Relaxed structures: HfNI on InSe

In the stack, the two sheets are strained by up to about 3% to share a cell.

The stack (Hf18I18In14N18Se14), relaxed in r2SCAN+rVV10:
82
Lattice="10.8394 0 0 5.4197 9.3872 0 0 0 29.9056" pbc="T T F"
Se 6.194 0.894 7.037
Se 10.065 2.235 7.036
Se 3.097 3.575 7.035
Se 6.968 4.918 7.036
Se 10.839 6.258 7.033
Se 14.711 7.6 7.035
Se 7.742 8.94 7.036
In 0 0 8.268
In 3.871 1.341 8.267
In 7.743 2.683 8.267
In 11.614 4.024 8.267
In 4.644 5.364 8.267
In 8.518 6.705 8.267
In 12.388 8.045 8.267
In 0.001 0 11.07
In 3.868 1.338 11.066
In 7.746 2.684 11.064
In 11.613 4.026 11.064
In 4.641 5.366 11.065
In 8.519 6.707 11.067
In 12.39 8.041 11.064
Se 6.201 0.89 12.286
Se 10.07 2.243 12.303
Se 3.091 3.57 12.3
Se 6.96 4.923 12.292
Se 10.841 6.258 12.311
Se 14.71 7.601 12.31
Se 7.743 8.935 12.311
I 2.115 1.219 15.933
I 9.337 1.205 15.943
I 3.931 4.35 15.947
I 11.151 4.338 15.929
I 5.734 7.47 15.929
I 9.341 7.472 15.931
I 12.951 7.472 15.932
I 5.723 1.218 15.964
I 7.543 4.335 15.957
Hf 3.923 2.256 18.157
Hf 7.537 2.256 18.159
Hf 11.15 2.256 18.154
Hf 5.73 5.386 18.156
Hf 9.343 5.384 18.155
Hf 12.956 5.386 18.154
Hf 7.536 8.514 18.152
Hf 11.149 8.514 18.156
Hf 14.763 8.515 18.154
N 0.311 0.17 18.572
N 3.92 0.168 18.574
N 7.536 0.168 18.575
N 2.116 3.3 18.573
N 5.729 3.301 18.578
N 9.347 3.299 18.575
N 3.922 6.431 18.573
N 7.537 6.429 18.573
N 11.149 6.427 18.572
N 3.923 2.255 20.32
N 7.537 2.256 20.321
N 11.15 2.256 20.319
N 5.729 5.387 20.32
N 9.343 5.385 20.319
N 12.956 5.386 20.319
N 7.536 8.514 20.319
N 11.149 8.513 20.319
N 14.763 8.515 20.319
Hf 0.311 0.17 20.738
Hf 3.922 0.169 20.738
Hf 7.536 0.169 20.739
Hf 2.117 3.299 20.738
Hf 5.73 3.3 20.739
Hf 9.344 3.299 20.739
Hf 3.923 6.429 20.738
Hf 7.536 6.429 20.738
Hf 11.149 6.428 20.738
I 2.117 1.213 22.953
I 5.73 1.213 22.953
I 9.343 1.213 22.953
I 3.923 4.342 22.953
I 7.536 4.342 22.953
I 11.149 4.342 22.953
I 5.73 7.471 22.953
I 9.343 7.471 22.953
I 12.956 7.471 22.953
